Relaxed crystal structures

KTiPSe5 (C2/m), relaxed in r2SCAN+rVV10:
{"group": "C2/m", "cell": {"a": 18.39, "b": 7.36, "c": 6.582, "beta": 98.56}, "sites": [["K", "4i", 0.2291, 0, 0.2268], ["Ti", "4g", 0, 0.2242, 0], ["P", "4i", 0.3631, 0, 0.7821], ["Se", "4i", 0.0622, 0, 0.8162], ["Se", "4i", 0.2448, 0, 0.7363], ["Se", "4i", 0.4144, 0, 0.1136], ["Se", "8j", 0.0862, 0.2591, 0.3414]]}
